Relaxed point defects in Bi2Se2S (Pnma)

Each is one defect in a periodic cell, named by the atoms that it adds and removes. Nearby atoms may have rearranged, and its site needn't be the most stable one. Unless it was free, the lattice is the bulk crystal's, which may come from another functional.

Cd in place of one Bi atom (Bi23CdS12Se24, charge -1), relaxed in r2SCAN+rVV10:
60
Lattice="0 0 11.3778 11.6411 0 0 0 12.2486 0" pbc="T T T"
Bi 7.636 7.215 0.392
Bi 7.705 11.299 0.446
Bi 7.69 3.136 0.45
S 1.465 3.187 0.553
S 1.354 7.054 0.616
S 1.462 10.944 0.558
Se 5.176 3.138 1.523
Se 5.162 7.204 1.536
Se 5.189 11.282 1.517
Cd 0.49 0.944 1.668
Bi 0.135 5.028 1.875
Bi 0.128 9.116 1.867
Se 8.363 1.08 2.308
Se 8.39 5.171 2.293
Se 8.382 9.227 2.289
Se 2.563 0.979 3.404
Se 2.533 9.104 3.436
Se 2.534 5.066 3.453
Bi 5.915 1.093 3.761
Bi 5.964 5.194 3.812
Bi 5.954 9.251 3.807
Se 11.017 2.965 4.141
Se 11.021 11.241 4.099
Se 11 7.089 4.242
S 7.177 11.324 5.05
S 7.182 3.151 5.053
S 7.184 7.242 5.082
Bi 1.838 11.185 5.236
Bi 1.846 2.968 5.272
Bi 1.858 7.074 5.324
Bi 9.763 0.96 6.115
Bi 9.783 4.983 6.071
Bi 9.773 9.159 6.083
S 4.454 1.055 6.327
S 4.444 5.134 6.319
S 4.44 9.224 6.319
Se 0.612 0.964 7.223
Se 0.611 5.028 7.245
Se 0.604 9.164 7.23
Bi 5.71 3.098 7.541
Bi 5.705 11.253 7.537
Bi 5.653 7.179 7.611
Se 9.057 7.098 7.921
Se 9.059 2.978 7.987
Se 9.069 11.21 7.994
Se 3.253 3.106 9.06
Se 3.192 7.199 9.087
Se 3.25 11.287 9.073
Bi 11.438 7.105 9.469
Bi 11.513 3.029 9.573
Bi 11.524 11.17 9.559
Se 6.466 1.07 9.85
Se 6.411 5.159 9.858
Se 6.43 9.233 9.854
S 10.204 5.061 10.759
S 10.212 9.152 10.759
Bi 3.97 1.079 10.915
S 10.421 0.959 10.995
Bi 3.873 5.133 10.952
Bi 3.892 9.261 10.955

Cd in place of one Bi atom (Bi23CdS12Se24, charge +1), loosely relaxed in r2SCAN+rVV10:
60
Lattice="0 0 11.3778 11.6411 0 0 0 12.2486 0" pbc="T T T"
Bi 7.738 3.138 0.333
Bi 7.695 7.251 0.386
Bi 7.682 11.307 0.365
S 1.41 10.951 0.568
S 1.387 6.996 0.661
Se 5.268 3.149 1.47
Se 5.212 7.205 1.52
Se 5.201 11.307 1.537
S 1.658 2.227 1.623
Cd 11.4 0.555 1.688
Bi 0.112 9.059 1.779
Se 8.448 1.115 2.221
Bi 0.222 4.998 2.205
Se 8.444 5.154 2.238
Se 8.401 9.25 2.249
Se 2.724 1.384 3.407
Se 2.547 9.145 3.376
Se 2.627 5.094 3.521
Bi 6.022 1.115 3.736
Bi 6.049 5.186 3.753
Bi 5.982 9.273 3.774
Se 11.005 11.345 3.956
Se 11.068 7.003 4.141
Se 11.036 3.062 4.304
S 7.192 11.325 5.045
S 7.204 3.15 5.128
S 7.214 7.241 5.059
Bi 1.781 11.205 5.148
Bi 1.939 7.202 5.289
Bi 1.861 3.135 5.51
Bi 9.733 5.06 6.03
Bi 9.714 0.956 6.055
S 4.337 1.031 6.197
Bi 9.675 9.163 6.17
S 4.422 5.159 6.304
S 4.424 9.214 6.277
Se 0.639 9.268 7.031
Se 0.576 0.966 7.179
Se 0.553 5.128 7.282
Bi 5.538 3.085 7.52
Bi 5.611 11.272 7.529
Bi 5.688 7.206 7.553
Se 9.038 3.015 7.938
Se 9.114 7.168 7.969
Se 9.072 11.191 7.962
Se 3.217 7.23 9.073
Se 3.205 11.301 9.079
Se 3.106 3.121 9.186
Bi 11.418 3.03 9.285
Bi 11.573 11.156 9.537
Bi 11.543 7.052 9.614
Se 6.437 1.074 9.81
Se 6.449 5.149 9.765
Se 6.414 9.257 9.829
S 10.309 0.928 10.747
S 10.223 9.144 10.748
S 10.359 5.012 10.794
Bi 3.987 5.228 10.928
Bi 3.882 9.28 10.943
Bi 3.954 1.074 10.979

Cd in place of one Bi atom (Bi23CdS12Se24, charge +3), relaxed in r2SCAN+rVV10:
60
Lattice="0 0 11.3778 11.6411 0 0 0 12.2486 0" pbc="T T T"
Bi 7.748 7.165 0.243
Bi 7.699 3.076 0.419
Bi 7.621 11.197 0.428
S 1.397 11.229 0.5
S 1.377 2.901 0.575
S 1.396 7.084 0.602
Cd 3.455 1.067 0.959
Se 5.189 7.121 1.404
Se 5.203 3.095 1.553
Se 5.149 11.194 1.579
Bi 0.023 0.951 1.906
Bi 0.174 5.04 1.898
Bi 0.187 9.15 1.864
Se 8.366 5.156 2.195
Se 8.342 9.167 2.215
Se 8.398 0.998 2.271
Se 2.581 5.044 3.395
Se 2.584 9.138 3.388
Se 2.46 0.956 3.47
Bi 5.988 1.024 3.742
Bi 5.974 5.124 3.837
Bi 5.938 9.134 3.781
Se 11.019 3.013 4.142
Se 11.026 7.094 4.095
Se 11.022 11.145 4.148
S 7.28 3.124 4.971
S 7.273 11.21 4.965
S 7.206 7.165 5.072
Bi 1.867 7.086 5.232
Bi 1.853 3.078 5.302
Bi 1.847 11.086 5.309
Bi 9.832 0.961 6.061
Bi 9.759 5.072 6.095
Bi 9.778 9.092 6.095
S 4.545 0.986 6.24
S 4.442 5.084 6.293
S 4.432 9.225 6.346
Se 0.648 0.948 7.229
Se 0.631 5.06 7.19
Se 0.642 9.132 7.214
Bi 5.939 11.215 7.293
Bi 5.856 3.085 7.36
Bi 5.65 7.157 7.59
Se 9.059 3.003 7.911
Se 9.006 11.163 7.906
Se 9.075 7.087 7.964
Se 3.274 3.007 8.884
Se 3.222 7.073 9.111
Bi 11.441 3.005 9.488
Bi 11.51 7.107 9.504
Bi 11.362 11.217 9.517
Se 3.969 0.877 9.719
Se 6.338 1.041 9.7
Se 6.446 5.064 9.811
Se 6.316 9.233 9.848
S 10.129 1.023 10.738
S 10.265 5.076 10.758
S 10.216 9.141 10.759
Bi 3.964 4.979 10.919
Bi 3.926 8.931 11.137

Cd in place of one Bi atom (Bi23CdS12Se24, charge +2, atomic moments summing to 0.6 μB), relaxed in r2SCAN+rVV10:
60
Lattice="0 0 11.3778 11.6411 0 0 0 12.2486 0" pbc="T T T"
Bi 7.741 7.151 0.298
Bi 7.627 3.064 0.415
Bi 7.703 11.219 0.452
S 1.41 11.251 0.524
S 1.367 2.929 0.569
S 1.399 7.072 0.6
Cd 3.467 0.951 0.872
Se 5.19 7.169 1.423
Se 5.137 3.06 1.523
Se 5.241 11.163 1.637
Bi 0.027 0.971 1.892
Bi 0.148 5.048 1.863
Bi 0.21 9.144 1.885
Se 8.351 5.115 2.205
Se 8.411 9.139 2.249
Se 8.403 1.038 2.289
Se 2.473 0.991 3.435
Se 2.561 5.05 3.389
Se 2.61 9.146 3.387
Bi 5.976 1.055 3.78
Bi 5.983 9.127 3.759
Bi 5.947 5.106 3.855
Se 11.034 7.11 4.091
Se 11.029 11.165 4.127
Se 11.004 3.025 4.15
S 7.2 3.123 5.043
S 7.273 11.24 4.993
S 7.217 7.119 5.075
Bi 1.875 7.088 5.23
Bi 1.836 3.098 5.31
Bi 1.862 11.125 5.277
Bi 9.806 0.991 6.068
Bi 9.722 5.082 6.1
Bi 9.795 9.111 6.075
S 4.469 0.956 6.242
S 4.413 5.122 6.281
S 4.437 9.217 6.328
Se 0.639 0.965 7.21
Se 0.602 5.075 7.172
Se 0.656 9.151 7.185
Bi 5.893 11.216 7.304
Bi 5.645 3.071 7.503
Bi 5.658 7.156 7.578
Se 9.054 3.017 7.922
Se 9.044 11.162 7.899
Se 9.089 7.118 7.959
Se 3.156 3.076 8.92
Se 3.235 7.168 9.104
Bi 11.475 3.027 9.456
Bi 11.522 7.134 9.507
Bi 11.382 11.234 9.488
Se 4.103 0.396 9.739
Se 6.39 0.953 9.721
Se 6.41 5.068 9.805
Se 6.428 9.234 9.835
S 10.152 1.022 10.722
S 10.27 5.1 10.733
Bi 3.869 4.975 10.824
S 10.244 9.167 10.763
Bi 4.043 9.04 11.097

Cd in place of one Bi atom (Bi23CdS12Se24, charge +3), relaxed in HSE06:
60
Lattice="0 0 11.3778 11.6411 0 0 0 12.2486 0" pbc="T T T"
Bi 7.711 7.163 0.248
Bi 7.661 3.076 0.417
Bi 7.588 11.203 0.428
S 1.371 11.224 0.528
S 1.358 2.897 0.591
S 1.385 7.077 0.605
Cd 3.476 1.066 0.983
Se 5.195 7.114 1.396
Se 5.202 3.109 1.557
Se 5.149 11.185 1.585
Bi 0.056 0.947 1.909
Bi 0.211 5.042 1.902
Bi 0.228 9.137 1.872
Se 8.384 1.003 2.244
Se 8.329 5.156 2.168
Se 8.316 9.17 2.187
Se 2.567 5.044 3.412
Se 2.575 9.131 3.406
Se 2.439 0.955 3.475
Bi 6.029 1.034 3.73
Bi 6.01 5.128 3.846
Bi 5.979 9.135 3.772
Se 11.018 3.014 4.145
Se 11.031 7.089 4.097
Se 11.02 11.144 4.152
S 7.268 3.13 4.976
S 7.264 11.211 4.961
S 7.196 7.172 5.065
Bi 1.838 7.082 5.22
Bi 1.817 3.08 5.291
Bi 1.813 11.076 5.299
Bi 9.862 0.963 6.072
Bi 9.797 5.071 6.111
Bi 9.813 9.094 6.106
S 4.556 0.98 6.24
S 4.452 5.09 6.297
S 4.447 9.224 6.35
Se 0.642 0.951 7.221
Se 0.636 5.061 7.186
Se 0.642 9.126 7.205
Bi 5.819 3.084 7.349
Bi 5.931 11.214 7.258
Bi 5.61 7.155 7.597
Se 9.078 3.006 7.892
Se 9.096 7.089 7.946
Se 9.035 11.164 7.88
Se 3.294 3.011 8.899
Se 3.242 7.063 9.134
Bi 11.405 3.006 9.491
Bi 11.467 7.106 9.508
Bi 11.331 11.212 9.521
Se 3.99 0.917 9.732
Se 6.337 1.046 9.694
Se 6.441 5.065 9.816
Se 6.315 9.229 9.85
S 10.14 1.02 10.736
S 10.272 5.077 10.759
S 10.226 9.14 10.763
Bi 3.991 4.985 10.922
Bi 3.965 8.915 11.135

Cd in place of one Bi atom (Bi23CdS12Se24, charge +2, atomic moments summing to 0.6 μB), relaxed in HSE06:
60
Lattice="0 0 11.3778 11.6411 0 0 0 12.2486 0" pbc="T T T"
Bi 7.702 7.16 0.299
Bi 7.584 3.05 0.413
Bi 7.662 11.222 0.439
S 1.363 2.929 0.588
S 1.392 7.069 0.611
S 1.395 11.245 0.555
Cd 3.503 0.956 0.881
Se 5.197 7.162 1.421
Se 5.129 3.076 1.533
Se 5.246 11.149 1.645
Bi 0.061 0.973 1.888
Bi 0.181 5.05 1.863
Bi 0.24 9.136 1.884
Se 8.307 5.113 2.157
Se 8.384 9.154 2.217
Se 8.386 1.028 2.257
Se 2.453 0.993 3.437
Se 2.546 5.05 3.396
Se 2.596 9.141 3.398
Bi 6.019 1.064 3.769
Bi 6.027 9.129 3.752
Bi 5.992 5.106 3.863
Se 11.037 7.111 4.093
Se 11.03 11.167 4.128
Se 11.009 3.021 4.153
S 7.188 3.122 5.05
S 7.251 11.244 5
S 7.202 7.126 5.077
Bi 1.845 7.084 5.217
Bi 1.805 3.103 5.293
Bi 1.831 11.121 5.265
Bi 9.834 0.988 6.079
Bi 9.756 5.085 6.107
Bi 9.826 9.12 6.088
S 4.483 0.958 6.238
S 4.43 5.118 6.282
S 4.455 9.217 6.332
Se 0.631 0.974 7.205
Se 0.6 5.075 7.17
Se 0.651 9.144 7.181
Bi 5.868 11.225 7.291
Bi 5.603 3.067 7.52
Bi 5.614 7.149 7.588
Se 9.087 3.021 7.905
Se 9.117 7.119 7.944
Se 9.068 11.167 7.885
Se 3.164 3.076 8.934
Se 3.257 7.153 9.138
Bi 11.442 3.031 9.469
Bi 11.489 7.134 9.517
Bi 11.352 11.231 9.499
Se 4.123 0.414 9.742
Se 6.397 0.951 9.709
Se 6.412 5.07 9.818
Se 6.425 9.235 9.829
S 10.162 1.023 10.716
S 10.272 5.103 10.729
Bi 3.904 4.969 10.819
S 10.25 9.167 10.757
Bi 4.083 9.019 11.108

Cd in place of one Bi atom (Bi23CdS12Se24, charge +1), relaxed in HSE06:
60
Lattice="0 0 11.3778 11.6411 0 0 0 12.2486 0" pbc="T T T"
Cd 4.527 0.787 0.013
Bi 7.662 6.945 0.348
Bi 7.674 2.878 0.35
Bi 7.681 10.997 0.377
S 1.34 3.242 0.63
S 1.362 7.207 0.581
S 1.424 11.207 0.56
Se 5.186 2.918 1.499
Se 5.136 6.972 1.454
Se 5.224 11.016 1.576
Bi 0.322 1.089 1.871
Bi 0.119 5.202 1.876
Bi 0.204 9.247 1.858
Se 8.359 0.87 2.222
Se 8.266 4.99 2.222
Se 8.344 8.98 2.224
Se 2.509 5.198 3.416
Se 2.568 9.251 3.417
Se 2.641 1.125 3.454
Bi 6.018 0.905 3.726
Bi 6.003 8.991 3.831
Bi 5.938 4.946 3.939
Se 11.007 3.137 4.089
Se 11.063 11.327 4.119
Se 11.04 7.255 4.199
S 7.174 2.939 5.045
S 7.286 11.071 4.981
S 7.163 6.982 5.085
Bi 1.879 11.335 5.246
Bi 1.798 3.192 5.265
Bi 1.867 7.222 5.258
Bi 9.783 1.159 6.011
Bi 9.788 5.251 6.094
Bi 9.922 9.32 6.102
S 4.553 0.714 6.381
S 4.445 4.927 6.369
S 4.494 9.089 6.389
Se 0.564 1.11 7.116
Se 0.607 5.2 7.183
Se 0.713 9.303 7.256
Bi 6.029 11.057 7.358
Bi 5.731 2.779 7.638
Bi 5.573 6.983 7.635
Se 9.097 3.153 7.887
Se 9.079 7.265 7.911
Se 9.126 11.347 7.879
Se 3.123 3.011 8.816
Se 3.222 6.979 9.175
Bi 11.428 7.253 9.447
Bi 11.431 3.133 9.518
Bi 11.448 11.382 9.527
Se 6.596 0.88 9.728
Se 2.513 0.977 9.832
Se 6.368 4.907 9.84
Se 6.315 9.088 9.887
S 10.231 5.233 10.732
S 10.242 9.328 10.733
S 10.26 1.163 10.824
Bi 3.884 4.825 10.933
Bi 3.963 8.815 11.2

Cd in place of one Bi atom (Bi23CdS12Se24, charge -1), relaxed in HSE06:
60
Lattice="0 0 11.3778 11.6411 0 0 0 12.2486 0" pbc="T T T"
Bi 7.64 11.388 0.329
Bi 7.631 3.166 0.359
Bi 7.642 7.279 0.458
S 1.348 6.997 0.634
S 1.381 2.952 0.658
S 1.354 11.034 0.659
Se 5.174 11.439 1.441
Se 5.167 3.108 1.473
Se 5.193 7.258 1.562
Bi 0.199 0.898 1.879
Bi 0.148 4.973 1.883
Bi 0.127 9.049 1.892
Se 8.392 1.12 2.21
Se 8.381 5.181 2.242
Se 8.356 9.327 2.247
Se 2.553 0.902 3.444
Se 2.532 4.985 3.424
Se 2.521 9.066 3.419
Bi 6.055 1.142 3.792
Bi 6.021 5.2 3.786
Bi 6 9.316 3.801
Se 11.028 2.932 4.173
Se 11.027 7.032 4.19
Se 11.016 11.125 4.172
S 7.18 3.196 5.094
S 7.133 7.296 5.072
S 7.167 11.371 5.098
Bi 1.85 2.918 5.269
Bi 1.856 6.998 5.268
Bi 1.84 11.071 5.263
Bi 9.79 0.895 6.143
Bi 9.809 4.968 6.117
Bi 9.794 9.06 6.109
S 4.425 1.11 6.324
S 4.434 5.184 6.3
S 4.414 9.287 6.317
Se 0.628 0.913 7.213
Se 0.635 5.005 7.206
Se 0.618 9.073 7.198
Bi 5.544 7.225 7.586
Bi 5.548 3.119 7.658
Bi 5.547 11.333 7.663
Se 9.089 7.034 7.943
Se 9.151 2.977 7.957
Se 9.131 11.108 7.961
Se 3.241 3.111 9.239
Se 3.221 7.251 9.17
Se 3.232 11.4 9.255
Bi 11.533 2.985 9.494
Bi 11.458 7.06 9.499
Bi 11.514 11.134 9.492
Se 6.727 1.118 9.694
Se 6.415 5.219 9.87
Se 6.413 9.278 9.868
S 10.34 0.937 10.741
S 10.273 5.009 10.74
S 10.259 9.104 10.742
Cd 4.317 1.146 10.844
Bi 3.951 5.181 10.984
Bi 3.952 9.361 10.994
